Relaxed crystal structures

Sr7Ag24CuF48 (Cmm2), relaxed in r2SCAN:
{"group": "Cmm2", "cell": {"a": 14.993, "b": 15.509, "c": 11.537}, "sites": [["Cu", "2a", 0, 0, 0.1101], ["Sr", "2b", 0, 0.5, 0.0059], ["Sr", "4e", 0, 0.244, -0.0055], ["Sr", "4d", 0.2513, 0, 0.503], ["Sr", "4c", 0.25, 0.25, 0.5081], ["Ag", "4d", 0.2482, 0, -0.0031], ["Ag", "4c", 0.25, 0.25, -0.0004], ["Ag", "2a", 0, 0, 0.4806], ["Ag", "2b", 0, 0.5, 0.5], ["Ag", "4e", 0, 0.2477, 0.5027], ["Ag", "8f", 0.1401, 0.1284, 0.2467], ["Ag", "8f", 0.1227, 0.3731, 0.2517], ["Ag", "8f", 0.1249, 0.1219, 0.7487], ["Ag", "8f", 0.1226, 0.376, 0.7532], ["F", "4e", 0, 0.1191, 0.1285], ["F", "4e", 0, 0.1307, 0.8471], ["F", "4e", 0, 0.3705, 0.1267], ["F", "4e", 0, 0.3733, 0.8762], ["F", "8f", 0.2559, 0.1257, 0.3811], ["F", "8f", 0.2488, 0.1234, 0.6371], ["F", "4d", 0.127, 0, 0.1078], ["F", "4d", 0.1649, 0, 0.8514], ["F", "4d", 0.3494, 0, 0.1261], ["F", "4d", 0.3608, 0, 0.8812], ["F", "8f", 0.1436, 0.247, 0.1197], ["F", "8f", 0.1459, 0.2497, 0.8785], ["F", "4d", 0.1072, 0, 0.3616], ["F", "4d", 0.1024, 0, 0.604], ["F", "4d", 0.3964, 0, 0.3788], ["F", "4d", 0.3956, 0, 0.6209], ["F", "8f", 0.1067, 0.2458, 0.3824], ["F", "8f", 0.105, 0.2493, 0.6265]]}

LiAg24Sr7F48 (Cmm2), relaxed in r2SCAN:
{"group": "Cmm2", "cell": {"a": 14.992, "b": 15.426, "c": 11.531}, "sites": [["Li", "2a", 0, 0, 0.0883], ["Sr", "2b", 0, 0.5, 0.0063], ["Sr", "4e", 0, 0.2404, -0.0014], ["Sr", "4d", 0.2507, 0, 0.5004], ["Sr", "4c", 0.25, 0.25, 0.5022], ["Ag", "4d", 0.2494, 0, -0.0039], ["Ag", "4c", 0.25, 0.25, 0.0002], ["Ag", "2a", 0, 0, 0.4912], ["Ag", "2b", 0, 0.5, 0.5], ["Ag", "4e", 0, 0.2466, 0.5019], ["Ag", "8f", 0.1303, 0.1232, 0.2451], ["Ag", "8f", 0.1243, 0.373, 0.25], ["Ag", "8f", 0.1276, 0.1234, 0.7494], ["Ag", "8f", 0.1218, 0.3753, 0.7527], ["F", "4e", 0, 0.1162, 0.1299], ["F", "4e", 0, 0.1315, 0.8408], ["F", "4e", 0, 0.3697, 0.1284], ["F", "4e", 0, 0.372, 0.8782], ["F", "8f", 0.2524, 0.1256, 0.3743], ["F", "8f", 0.2495, 0.1245, 0.6337], ["F", "4d", 0.1402, 0, 0.1095], ["F", "4d", 0.1653, 0, 0.8522], ["F", "4d", 0.3509, 0, 0.1242], ["F", "4d", 0.3595, 0, 0.8828], ["F", "8f", 0.1454, 0.2467, 0.1206], ["F", "8f", 0.1459, 0.2492, 0.8798], ["F", "4d", 0.1065, 0, 0.3724], ["F", "4d", 0.1046, 0, 0.6115], ["F", "4d", 0.3962, 0, 0.379], ["F", "4d", 0.3954, 0, 0.6207], ["F", "8f", 0.1046, 0.2464, 0.381], ["F", "8f", 0.1051, 0.2493, 0.6233]]}

LiAg24Sr7F48 (Cmm2), relaxed in HSE06:
{"group": "Cmm2", "cell": {"a": 15.045, "b": 15.732, "c": 11.741}, "sites": [["Li", "2a", 0, 0, 0.0876], ["Sr", "2b", 0, 0.5, 0.0043], ["Sr", "4e", 0, 0.2422, -0.0013], ["Sr", "4d", 0.2503, 0, 0.5009], ["Sr", "4c", 0.25, 0.25, 0.5013], ["Ag", "4d", 0.2491, 0, -0.0056], ["Ag", "4c", 0.25, 0.25, 0.0022], ["Ag", "2a", 0, 0, 0.4922], ["Ag", "2b", 0, 0.5, 0.5009], ["Ag", "4e", 0, 0.2486, 0.5007], ["Ag", "8f", 0.129, 0.1227, 0.2451], ["Ag", "8f", 0.1246, 0.3742, 0.2498], ["Ag", "8f", 0.1278, 0.1237, 0.7501], ["Ag", "8f", 0.1228, 0.3749, 0.7532], ["F", "4e", 0, 0.1154, 0.1227], ["F", "4e", 0, 0.1377, 0.8379], ["F", "4e", 0, 0.3714, 0.1251], ["F", "4e", 0, 0.3721, 0.8796], ["F", "8f", 0.2519, 0.1251, 0.378], ["F", "8f", 0.2476, 0.1248, 0.6308], ["F", "4d", 0.1437, 0, 0.1066], ["F", "4d", 0.1657, 0, 0.8559], ["F", "4d", 0.3474, 0, 0.1191], ["F", "4d", 0.3575, 0, 0.8858], ["F", "8f", 0.1472, 0.2473, 0.118], ["F", "8f", 0.1488, 0.2482, 0.8849], ["F", "4d", 0.1032, 0, 0.3766], ["F", "4d", 0.1019, 0, 0.6086], ["F", "4d", 0.3984, 0, 0.3839], ["F", "4d", 0.3972, 0, 0.6173], ["F", "8f", 0.1021, 0.2471, 0.3842], ["F", "8f", 0.1026, 0.2507, 0.6175]]}

Sr7Ag24AuF48 (Cmm2), relaxed in r2SCAN:
{"group": "Cmm2", "cell": {"a": 15.075, "b": 15.561, "c": 11.527}, "sites": [["Au", "2a", 0, 0, 0.1235], ["Sr", "2b", 0, 0.5, 0.0052], ["Sr", "4e", 0, 0.2466, -0.0082], ["Sr", "4d", 0.2509, 0, 0.5045], ["Sr", "4c", 0.25, 0.25, 0.5112], ["Ag", "4d", 0.2545, 0, -0.0036], ["Ag", "4c", 0.25, 0.25, -0.0006], ["Ag", "2a", 0, 0, 0.4803], ["Ag", "2b", 0, 0.5, 0.4994], ["Ag", "4e", 0, 0.2463, 0.5033], ["Ag", "8f", 0.1456, 0.1303, 0.2487], ["Ag", "8f", 0.1204, 0.3724, 0.2538], ["Ag", "8f", 0.1246, 0.121, 0.7507], ["Ag", "8f", 0.1224, 0.3757, 0.7516], ["F", "4e", 0, 0.1295, 0.135], ["F", "4e", 0, 0.1309, 0.8488], ["F", "4e", 0, 0.3707, 0.126], ["F", "4e", 0, 0.3744, 0.8744], ["F", "8f", 0.2592, 0.1263, 0.3841], ["F", "8f", 0.2479, 0.1232, 0.6386], ["F", "4d", 0.1423, 0, 0.1132], ["F", "4d", 0.1679, 0, 0.8559], ["F", "4d", 0.3534, 0, 0.1255], ["F", "4d", 0.3633, 0, 0.8783], ["F", "8f", 0.144, 0.2482, 0.1198], ["F", "8f", 0.1461, 0.2502, 0.8783], ["F", "4d", 0.1096, 0, 0.3638], ["F", "4d", 0.1017, 0, 0.6055], ["F", "4d", 0.3967, 0, 0.3784], ["F", "4d", 0.3956, 0, 0.62], ["F", "8f", 0.1068, 0.2435, 0.3841], ["F", "8f", 0.1046, 0.2496, 0.6265]]}

Sr7Ag24BeF48 (Cm), relaxed in r2SCAN:
{"group": "Cm", "cell": {"a": 15.103, "b": 15.182, "c": 11.458, "beta": 89.98}, "sites": [["Be", "2a", 0.0607, 0, 0.0575], ["Sr", "2a", 0.4969, 0, 0.0038], ["Sr", "4b", 0.0014, 0.2332, -0.007], ["Sr", "2a", 0.2566, 0, 0.496], ["Sr", "2a", 0.7491, 0, 0.4949], ["Sr", "4b", 0.2503, 0.2501, 0.4961], ["Ag", "2a", 0.246, 0, -0.0273], ["Ag", "2a", 0.7455, 0, 0.0023], ["Ag", "4b", 0.2522, 0.2458, 0.0074], ["Ag", "2a", 0.0028, 0, 0.512], ["Ag", "2a", 0.5023, 0, 0.4941], ["Ag", "4b", -0.0004, 0.2473, 0.4979], ["Ag", "4b", 0.1058, 0.1246, 0.2639], ["Ag", "4b", 0.3683, 0.1272, 0.2358], ["Ag", "4b", 0.6309, 0.1284, 0.2396], ["Ag", "4b", 0.8927, 0.118, 0.252], ["Ag", "4b", 0.1331, 0.1218, 0.7537], ["Ag", "4b", 0.3833, 0.1277, 0.7487], ["Ag", "4b", 0.623, 0.1271, 0.752], ["Ag", "4b", 0.8666, 0.1244, 0.7501], ["F", "4b", 0.0089, 0.0856, 0.0873], ["F", "4b", -0.002, 0.1365, 0.8191], ["F", "4b", 0.4996, 0.1371, 0.128], ["F", "4b", 0.5054, 0.1327, 0.8777], ["F", "4b", 0.2506, 0.1256, 0.366], ["F", "4b", 0.7524, 0.1253, 0.3662], ["F", "4b", 0.2512, 0.1241, 0.6324], ["F", "4b", 0.7485, 0.1243, 0.6327], ["F", "2a", 0.1447, 0, 0.14], ["F", "2a", 0.1, 0, 0.9328], ["F", "2a", 0.8332, 0, 0.1412], ["F", "2a", 0.8346, 0, 0.8635], ["F", "2a", 0.3572, 0, 0.1182], ["F", "2a", 0.3679, 0, 0.8692], ["F", "2a", 0.6386, 0, 0.1225], ["F", "2a", 0.6418, 0, 0.8792], ["F", "4b", 0.1425, 0.2317, 0.122], ["F", "4b", 0.3612, 0.2738, 0.1201], ["F", "4b", 0.1499, 0.2367, 0.8804], ["F", "4b", 0.354, 0.2503, 0.8814], ["F", "2a", 0.1089, 0, 0.3905], ["F", "2a", 0.9001, 0, 0.3805], ["F", "2a", 0.1096, 0, 0.6378], ["F", "2a", 0.8908, 0, 0.6212], ["F", "2a", 0.3982, 0, 0.3752], ["F", "2a", 0.6057, 0, 0.3745], ["F", "2a", 0.3992, 0, 0.6159], ["F", "2a", 0.605, 0, 0.6156], ["F", "4b", 0.1047, 0.2549, 0.375], ["F", "4b", 0.3977, 0.2479, 0.3708], ["F", "4b", 0.1069, 0.251, 0.6166], ["F", "4b", 0.3921, 0.2531, 0.6173]]}

Sr7Ag24CuF48 (Pm), relaxed in r2SCAN:
{"group": "Pm", "cell": {"a": 9.245, "b": 11.749, "c": 11.89, "beta": 85.98}, "sites": [["Cu", "1a", 0.1203, 0, 0.9873], ["Sr", "1a", 0.2352, 0, 0.2485], ["Sr", "1a", 0.4956, 0, 0.5073], ["Sr", "1a", 0.7562, 0, 0.7635], ["Sr", "1b", 0.2632, 0.5, 0.7469], ["Sr", "1b", 0.5121, 0.5, -0.0027], ["Sr", "1b", 0.7518, 0.5, 0.251], ["Sr", "1b", 0.0037, 0.5, 0.4993], ["Ag", "1a", 0.1551, 0, 0.7128], ["Ag", "1a", 0.4853, 0, -0.001], ["Ag", "1a", 0.7312, 0, 0.258], ["Ag", "1a", -0.0132, 0, 0.4958], ["Ag", "1b", 0.0094, 0.5, 0.0011], ["Ag", "1b", 0.2577, 0.5, 0.2519], ["Ag", "1b", 0.5001, 0.5, 0.4961], ["Ag", "1b", 0.7639, 0.5, 0.7531], ["Ag", "2c", 0.24, 0.2589, 0.0009], ["Ag", "2c", 0.4936, 0.248, 0.2432], ["Ag", "2c", 0.7384, 0.2552, 0.5061], ["Ag", "2c", 0.0069, 0.2506, 0.7533], ["Ag", "2c", -0.0344, 0.2362, 0.2431], ["Ag", "2c", 0.2449, 0.2462, 0.4972], ["Ag", "2c", 0.4697, 0.2326, 0.749], ["Ag", "2c", 0.7548, 0.2456, 0.0018], ["F", "2c", 0.0934, 0.1103, 0.1038], ["F", "2c", 0.3768, 0.1204, 0.3686], ["F", "2c", 0.6337, 0.1234, 0.6293], ["F", "2c", 0.8821, 0.1373, 0.8771], ["F", "2c", 0.3901, 0.376, 0.8713], ["F", "2c", 0.6354, 0.3708, 0.122], ["F", "2c", 0.8717, 0.3732, 0.3783], ["F", "2c", 0.125, 0.374, 0.6293], ["F", "2c", 0.1855, 0.1118, 0.8818], ["F", "2c", 0.4021, 0.121, 0.1202], ["F", "2c", 0.6915, 0.1197, 0.3861], ["F", "2c", 0.9422, 0.1173, 0.6332], ["F", "2c", 0.7617, 0.1284, 0.1404], ["F", "2c", 0.0597, 0.1198, 0.3651], ["F", "2c", 0.3247, 0.1236, 0.6212], ["F", "2c", 0.5717, 0.1206, 0.8798], ["F", "2c", 0.0801, 0.3813, 0.8737], ["F", "2c", 0.3307, 0.3822, 0.1225], ["F", "2c", 0.5665, 0.3794, 0.3678], ["F", "2c", 0.8219, 0.3813, 0.623], ["F", "2c", 0.937, 0.381, 0.1273], ["F", "2c", 0.1868, 0.3812, 0.3795], ["F", "2c", 0.4384, 0.3782, 0.6233], ["F", "2c", 0.7088, 0.3818, 0.8831]]}

Sr7Ag24BeF48 (P1), relaxed in r2SCAN:
{"group": "P1", "cell": {"a": 8.865, "b": 11.867, "c": 11.743, "alpha": 89.35, "beta": 87.8, "gamma": 89.63}, "sites": [["Be", "1a", 0.0949, 0.0876, 0.9561], ["Sr", "1a", 0.1962, 0.9864, 0.2389], ["Sr", "1a", 0.4844, 0.0055, 0.5103], ["Sr", "1a", 0.7564, 1.0252, 0.7775], ["Sr", "1a", 0.299, 0.4983, 0.7424], ["Sr", "1a", 0.5184, 0.53, 0.9935], ["Sr", "1a", 0.7507, 0.4737, 0.2518], ["Sr", "1a", 0.0287, 0.4929, 0.4941], ["Ag", "1a", 0.1645, 0.9674, 0.7311], ["Ag", "1a", 0.4867, 0.0075, 1.0063], ["Ag", "1a", 0.711, -0.0105, 0.2537], ["Ag", "1a", 0.9198, -0.0063, 0.4882], ["Ag", "1a", 0.007, 0.4839, -0.0041], ["Ag", "1a", 0.266, 0.5318, 0.2369], ["Ag", "1a", 0.5292, 0.4971, 0.5014], ["Ag", "1a", 0.787, 0.4825, 0.753], ["Ag", "1a", 0.3093, 0.2731, 0.0451], ["Ag", "1a", 0.2374, 0.7727, 0.9802], ["Ag", "1a", 0.4421, 0.2617, 0.2702], ["Ag", "1a", 0.5114, 0.7591, 0.2447], ["Ag", "1a", 0.7793, 0.2383, 0.5057], ["Ag", "1a", 0.7463, 0.746, 0.5148], ["Ag", "1a", 1.078, 0.2458, 0.7306], ["Ag", "1a", 0.0016, 0.7386, 0.7397], ["Ag", "1a", 1.0787, 0.2708, 0.2271], ["Ag", "1a", 0.9715, 0.7271, 0.2526], ["Ag", "1a", 0.1662, 0.2193, 0.4877], ["Ag", "1a", 0.2594, 0.7533, 0.5132], ["Ag", "1a", 0.4366, 0.2339, 0.7472], ["Ag", "1a", 0.5461, 0.76, 0.7416], ["Ag", "1a", 0.7377, 0.2479, 1.0151], ["Ag", "1a", 0.8272, 0.7496, 0.0046], ["F", "1a", 0.0897, 0.1099, 0.0862], ["F", "1a", 0.0812, 0.8254, 0.1246], ["F", "1a", 0.3482, 0.1143, 0.3686], ["F", "1a", 0.3348, 0.8814, 0.3806], ["F", "1a", 0.6281, 0.1386, 0.6333], ["F", "1a", 0.6867, 0.9075, 0.6181], ["F", "1a", 0.9391, 0.1095, 0.9037], ["F", "1a", 0.8831, 0.8567, 0.8423], ["F", "1a", 0.4158, 0.3782, 0.8798], ["F", "1a", 0.3641, 0.6477, 0.868], ["F", "1a", 0.5572, 0.3848, 0.1422], ["F", "1a", 0.6963, 0.6203, 0.1121], ["F", "1a", 0.904, 0.3595, 0.3778], ["F", "1a", 0.8604, 0.6179, 0.3796], ["F", "1a", 0.217, 0.3813, 0.5896], ["F", "1a", 0.1308, 0.62, 0.6384], ["F", "1a", 0.2096, 0.1708, 0.8941], ["F", "1a", 0.1603, 0.9682, 0.9299], ["F", "1a", 0.3969, 0.1149, 0.1345], ["F", "1a", 0.3932, 0.8863, 0.1204], ["F", "1a", 0.6913, 0.1026, 0.3886], ["F", "1a", 0.6507, 0.8672, 0.3813], ["F", "1a", 0.9651, 0.0868, 0.6527], ["F", "1a", 1.0089, 0.8387, 0.5883], ["F", "1a", 0.7307, 0.1136, 0.1323], ["F", "1a", 0.7261, 0.8698, 0.1287], ["F", "1a", 0.0357, 0.1184, 0.3545], ["F", "1a", -0.0302, 0.8872, 0.3334], ["F", "1a", 0.3018, 0.1146, 0.6296], ["F", "1a", 0.3624, 0.8664, 0.6427], ["F", "1a", 0.5912, 0.1433, 0.9053], ["F", "1a", 0.5595, 0.9025, 0.8714], ["F", "1a", 0.0657, 0.4191, 0.8221], ["F", "1a", 0.0216, 0.6508, 0.8976], ["F", "1a", 0.2614, 0.4538, 0.0698], ["F", "1a", 0.3665, 0.6559, 0.124], ["F", "1a", 0.5913, 0.3605, 0.3961], ["F", "1a", 0.5384, 0.5908, 0.3469], ["F", "1a", 0.8828, 0.3594, 0.6328], ["F", "1a", 0.8196, 0.591, 0.6087], ["F", "1a", 0.8928, 0.3462, 0.1167], ["F", "1a", 0.9917, 0.5657, 0.1691], ["F", "1a", 0.2125, 0.3904, 0.3474], ["F", "1a", 0.1973, 0.6294, 0.3855], ["F", "1a", 0.5344, 0.4085, 0.6577], ["F", "1a", 0.4547, 0.631, 0.6083], ["F", "1a", 0.7398, 0.403, 0.9156], ["F", "1a", 0.6835, 0.6245, 0.8401]]}

Sr7Ag24BeF48 (P1), relaxed in r2SCAN:
{"group": "P1", "cell": {"a": 8.727, "b": 11.596, "c": 11.923, "alpha": 87.24, "beta": 87.52, "gamma": 91.65}, "sites": [["Be", "1a", 0.0132, 0.0506, 0.9841], ["Sr", "1a", 0.1698, 0.0098, 0.2473], ["Sr", "1a", 0.4847, 0.0106, 0.5136], ["Sr", "1a", 0.7559, 0.0117, 0.7836], ["Sr", "1a", 0.3356, 0.5011, 0.7361], ["Sr", "1a", 0.5075, 0.532, 0.993], ["Sr", "1a", 0.7567, 0.4783, 0.2475], ["Sr", "1a", 0.0364, 0.5018, 0.501], ["Ag", "1a", 0.2266, 0.9708, 0.781], ["Ag", "1a", 0.4769, -0.0167, 0.0204], ["Ag", "1a", 0.7276, -0.0096, 0.2474], ["Ag", "1a", 0.942, -0.0148, 0.5051], ["Ag", "1a", 0.0186, 0.4779, -0.0052], ["Ag", "1a", 0.2583, 0.5375, 0.2312], ["Ag", "1a", 0.4875, 0.4671, 0.473], ["Ag", "1a", 0.7578, 0.4455, 0.7398], ["Ag", "1a", 0.2457, 0.255, -0.0406], ["Ag", "1a", 0.2422, 0.7934, 0.9709], ["Ag", "1a", 0.4558, 0.2558, 0.2525], ["Ag", "1a", 0.4874, 0.7593, 0.2511], ["Ag", "1a", 0.8085, 0.2255, 0.4981], ["Ag", "1a", 0.7104, 0.7269, 0.5154], ["Ag", "1a", 0.097, 0.2281, 0.7367], ["Ag", "1a", -0.0282, 0.7203, 0.7339], ["Ag", "1a", 0.0933, 0.3089, 0.2338], ["Ag", "1a", 0.9813, 0.7343, 0.2506], ["Ag", "1a", 0.1692, 0.2222, 0.4962], ["Ag", "1a", 0.2669, 0.7591, 0.5124], ["Ag", "1a", 0.4498, 0.2184, 0.7567], ["Ag", "1a", 0.5427, 0.7575, 0.7328], ["Ag", "1a", 0.7309, 0.2467, 0.0188], ["Ag", "1a", 0.8515, 0.7627, 0.0139], ["F", "1a", -0.0258, 0.0662, 0.1082], ["F", "1a", 0.1167, 0.8399, 0.1296], ["F", "1a", 0.3603, 0.1312, 0.3678], ["F", "1a", 0.2298, 0.9252, 0.4321], ["F", "1a", 0.6462, 0.1362, 0.6376], ["F", "1a", 0.6867, 0.9087, 0.6112], ["F", "1a", 0.9487, 0.15, 0.9082], ["F", "1a", 0.7839, 0.8006, 0.8098], ["F", "1a", 0.4478, 0.3717, 0.8769], ["F", "1a", 0.3462, 0.6575, 0.8692], ["F", "1a", 0.5561, 0.3852, 0.1397], ["F", "1a", 0.7152, 0.6112, 0.0891], ["F", "1a", 0.9184, 0.3755, 0.3766], ["F", "1a", 0.8578, 0.6225, 0.3742], ["F", "1a", 0.2157, 0.3816, 0.6028], ["F", "1a", 0.1337, 0.6151, 0.6564], ["F", "1a", 0.1938, 0.0504, 0.9643], ["F", "1a", -0.05, 0.9389, 0.9334], ["F", "1a", 0.2837, 0.1893, 0.1474], ["F", "1a", 0.419, 0.9316, 0.2007], ["F", "1a", 0.7048, 0.085, 0.3958], ["F", "1a", 0.5634, 0.8355, 0.4015], ["F", "1a", 0.0035, 0.0432, 0.6865], ["F", "1a", 0.9751, 0.7971, 0.5713], ["F", "1a", 0.6229, 0.1223, 0.1367], ["F", "1a", 0.7173, 0.8673, 0.123], ["F", "1a", 0.0276, 0.1377, 0.3654], ["F", "1a", -0.0733, 0.8963, 0.3267], ["F", "1a", 0.3129, 0.1192, 0.6328], ["F", "1a", 0.343, 0.8597, 0.6444], ["F", "1a", 0.6123, 0.1494, 0.9011], ["F", "1a", 0.4887, 0.9345, 0.8409], ["F", "1a", 0.1189, 0.3955, 0.8388], ["F", "1a", 0.0107, 0.6642, 0.9017], ["F", "1a", 0.2573, 0.4395, 0.0662], ["F", "1a", 0.3906, 0.6826, 0.1082], ["F", "1a", 0.5984, 0.3313, 0.3701], ["F", "1a", 0.5261, 0.585, 0.3168], ["F", "1a", 0.8967, 0.3405, 0.6348], ["F", "1a", 0.8122, 0.5765, 0.6034], ["F", "1a", 0.8769, 0.3318, 0.1304], ["F", "1a", 0.004, 0.5745, 0.1609], ["F", "1a", 0.2492, 0.3999, 0.3759], ["F", "1a", 0.1948, 0.6531, 0.3829], ["F", "1a", 0.5355, 0.3902, 0.6399], ["F", "1a", 0.4303, 0.6276, 0.5695], ["F", "1a", 0.7778, 0.4065, 0.9225], ["F", "1a", 0.6067, 0.575, 0.7977]]}
